Relaxed structures from a DFT study of these cases:
- interstitial O in Pd (Fm-3m)
- a neutral Pd vacancy in Pd (Fm-3m)
- O trapped at a vacancy in Pd (Fm-3m)
- O migration by the interstitial mechanism in Pd (Fm-3m)

They can include metastable forms, forms that only their symmetry keeps from distorting, and reference structures, such as a clean host or a free molecule. Many lattices were held, and may come from another functional. Learned potentials proposed many of the starting structures, and made any amorphous part.

A supercell (1 O and 108 Pd atoms), relaxed in r2SCAN:
109
Lattice="0 -11.7444 0 -11.7444 0 0 0 0 -11.7444" pbc="T T T"
Pd -7.685 -9.932 -9.933
Pd -9.933 -7.685 -9.933
Pd -3.911 -9.791 -9.79
Pd -0.016 -9.793 -9.792
Pd -5.856 -7.825 -9.791
Pd -1.959 -7.826 -9.79
Pd -7.826 -5.855 -9.793
Pd -3.908 -5.865 -9.789
Pd -0.052 -5.82 -9.809
Pd -9.791 -3.912 -9.791
Pd -5.866 -3.909 -9.789
Pd -1.968 -3.903 -9.793
Pd -7.826 -1.959 -9.791
Pd -3.903 -1.969 -9.793
Pd -0.007 -1.963 -9.789
Pd -5.819 -0.052 -9.809
Pd -9.794 -0.015 -9.794
Pd -1.962 -0.007 -9.789
O -8.809 -8.808 -8.809
Pd -5.856 -9.792 -7.824
Pd -1.958 -9.79 -7.826
Pd -3.912 -7.826 -7.825
Pd -0.015 -7.823 -7.824
Pd -9.793 -5.856 -7.824
Pd -1.962 -5.865 -7.827
Pd -5.82 -5.82 -7.809
Pd -7.827 -3.912 -7.827
Pd -3.904 -3.904 -7.824
Pd -0.006 -3.909 -7.827
Pd -9.79 -1.959 -7.827
Pd -5.866 -1.962 -7.828
Pd -1.968 -1.969 -7.823
Pd -0.052 -0.053 -7.807
Pd -7.825 -0.014 -7.825
Pd -3.909 -0.007 -7.828
Pd -9.932 -9.933 -7.686
Pd -7.685 -7.683 -7.684
Pd -7.825 -9.793 -5.857
Pd -3.909 -9.789 -5.866
Pd -9.792 -7.824 -5.857
Pd -1.962 -7.827 -5.865
Pd -3.896 -5.859 -5.858
Pd -0.001 -5.87 -5.871
Pd -9.788 -3.909 -5.866
Pd -5.858 -3.896 -5.859
Pd -1.957 -3.915 -5.867
Pd -7.827 -1.962 -5.866
Pd -3.916 -1.957 -5.867
Pd -0.014 -1.977 -5.858
Pd -5.871 -0.001 -5.871
Pd -1.976 -0.014 -5.858
Pd -0.052 -9.809 -5.82
Pd -5.82 -7.808 -5.82
Pd -7.808 -5.819 -5.82
Pd -9.809 -0.053 -5.819
Pd -9.79 -9.79 -3.913
Pd -5.866 -9.789 -3.91
Pd -1.968 -9.793 -3.904
Pd -7.826 -7.826 -3.913
Pd -3.904 -7.824 -3.904
Pd -0.006 -7.827 -3.91
Pd -9.788 -5.865 -3.91
Pd -5.858 -5.858 -3.896
Pd -1.957 -5.867 -3.915
Pd -7.823 -3.903 -3.904
Pd -3.91 -3.91 -3.91
Pd -0.005 -3.915 -3.915
Pd -9.792 -1.969 -3.904
Pd -5.867 -1.957 -3.915
Pd -1.963 -1.963 -3.91
Pd -7.827 -0.007 -3.909
Pd -3.915 -0.005 -3.915
Pd -0.014 -0.015 -3.896
Pd -7.826 -9.791 -1.96
Pd -3.904 -9.793 -1.969
Pd -0.007 -9.789 -1.964
Pd -9.791 -7.826 -1.96
Pd -5.866 -7.828 -1.962
Pd -1.968 -7.823 -1.969
Pd -7.827 -5.865 -1.963
Pd -3.915 -5.867 -1.957
Pd -0.014 -5.858 -1.977
Pd -9.792 -3.904 -1.969
Pd -5.867 -3.916 -1.957
Pd -1.963 -3.91 -1.963
Pd -7.823 -1.968 -1.968
Pd -3.91 -1.963 -1.963
Pd -0.005 -1.958 -1.958
Pd -9.789 -0.007 -1.963
Pd -5.858 -0.014 -1.976
Pd -1.958 -0.006 -1.958
Pd -5.819 -9.808 -0.051
Pd -0.052 -7.808 -0.053
Pd -9.809 -5.819 -0.053
Pd -7.807 -0.053 -0.053
Pd -9.794 -9.794 -0.017
Pd -1.962 -9.789 -0.007
Pd -7.826 -7.824 -0.017
Pd -3.908 -7.828 -0.007
Pd -5.871 -5.872 0
Pd -1.976 -5.858 -0.014
Pd -7.827 -3.909 -0.007
Pd -3.915 -3.916 -0.005
Pd -0.014 -3.896 -0.015
Pd -9.789 -1.963 -0.007
Pd -5.858 -1.976 -0.014
Pd -1.957 -1.957 -0.006
Pd -3.895 -0.014 -0.014
Pd -0.002 -0.002 -0.003

A supercell (1 O and 107 Pd atoms), relaxed in r2SCAN:
108
Lattice="0 -11.7444 0 -11.7444 0 0 0 0 -11.7444" pbc="T T T"
Pd -9.782 -9.793 -11.737
Pd -5.87 -9.79 -11.74
Pd -1.983 -9.762 -11.672
Pd -11.734 -7.817 -11.734
Pd -7.819 -7.822 -11.739
Pd -3.906 -7.839 -11.731
Pd -9.782 -5.866 -11.74
Pd -5.874 -5.871 -11.735
Pd -1.955 -5.875 -11.74
Pd -7.837 -3.908 -11.739
Pd -3.923 -3.926 -11.739
Pd -5.88 -1.963 -11.74
Pd -1.953 -1.964 -11.737
Pd -3.928 -0.011 -11.734
Pd -9.828 -11.737 -9.828
Pd -11.737 -9.793 -9.782
Pd -7.838 -9.796 -9.79
Pd -3.93 -9.791 -9.76
Pd -9.787 -7.832 -9.787
Pd -5.873 -7.832 -9.783
Pd -1.954 -7.816 -9.76
Pd -11.74 -5.866 -9.782
Pd -7.835 -5.867 -9.784
Pd -3.913 -5.872 -9.782
Pd -9.801 -3.894 -9.801
Pd -5.878 -3.91 -9.784
Pd -1.949 -3.907 -9.79
Pd -3.913 -1.959 -9.786
Pd -7.851 -1.944 -9.801
Pd -0.008 -1.917 -9.828
Pd -5.88 -0.005 -9.782
Pd -1.953 -0.008 -9.782
Pd -9.801 -1.944 -7.851
Pd -9.79 -9.796 -7.838
Pd -5.882 -9.789 -7.825
Pd -1.954 -9.792 -7.827
Pd -11.739 -7.822 -7.819
Pd -7.834 -7.831 -7.833
Pd -3.917 -7.828 -7.823
Pd -9.784 -5.867 -7.835
Pd -5.877 -5.868 -7.832
Pd -1.956 -5.863 -7.825
Pd -11.739 -3.908 -7.837
Pd -7.841 -3.904 -7.841
Pd -3.914 -3.912 -7.833
Pd -5.878 -1.961 -7.835
Pd -1.949 -1.955 -7.838
Pd -7.837 -0.006 -7.837
Pd -3.923 -0.006 -7.819
Pd -0.001 0 -7.836
Pd -11.74 -9.79 -5.87
Pd -7.825 -9.789 -5.882
Pd -3.917 -9.791 -5.871
Pd -9.783 -7.832 -5.873
Pd -5.874 -7.828 -5.874
Pd -1.954 -7.828 -5.871
Pd -11.735 -5.871 -5.874
Pd -7.832 -5.868 -5.877
Pd -3.918 -5.871 -5.874
Pd -9.784 -3.91 -5.878
Pd -5.877 -3.913 -5.877
Pd -1.956 -3.92 -5.882
Pd -11.74 -1.963 -5.879
Pd -7.835 -1.961 -5.878
Pd -3.913 -1.963 -5.873
Pd -9.782 -0.005 -5.879
Pd -5.874 -0.01 -5.874
Pd -1.956 -0.005 -5.87
Pd -9.76 -9.791 -3.929
Pd -5.872 -9.791 -3.917
Pd -1.961 -9.784 -3.919
Pd -11.731 -7.839 -3.906
Pd -7.823 -7.828 -3.917
Pd -3.917 -7.828 -3.917
Pd -9.783 -5.872 -3.913
Pd -5.874 -5.871 -3.917
Pd -1.954 -5.874 -3.917
Pd -11.739 -3.926 -3.923
Pd -7.834 -3.912 -3.914
Pd -3.917 -3.922 -3.917
Pd -9.787 -1.959 -3.913
Pd -5.873 -1.962 -3.913
Pd -1.954 -1.985 -3.93
Pd -11.734 -0.011 -3.928
Pd -7.819 -0.006 -3.923
Pd -3.906 -0.014 -3.906
Pd -11.673 -9.761 -1.983
Pd -7.827 -9.792 -1.953
Pd -3.92 -9.784 -1.961
Pd -9.761 -7.816 -1.954
Pd -5.872 -7.828 -1.953
Pd -1.961 -7.826 -1.961
Pd -11.74 -5.875 -1.955
Pd -7.825 -5.863 -1.956
Pd -3.917 -5.874 -1.953
Pd -5.882 -3.92 -1.956
Pd -1.954 -3.918 -1.953
Pd -11.737 -1.963 -1.953
Pd -3.93 -1.985 -1.954
Pd -1.984 -0.072 -1.984
Pd -9.782 -0.008 -1.952
Pd -5.87 -0.005 -1.955
Pd -9.79 -3.907 -1.948
Pd -7.838 -1.955 -1.949
O -0.696 -11.05 -0.696
Pd -0.001 -3.909 -0.001
Pd -9.828 -1.917 -0.007
Pd -7.836 0 -0.001
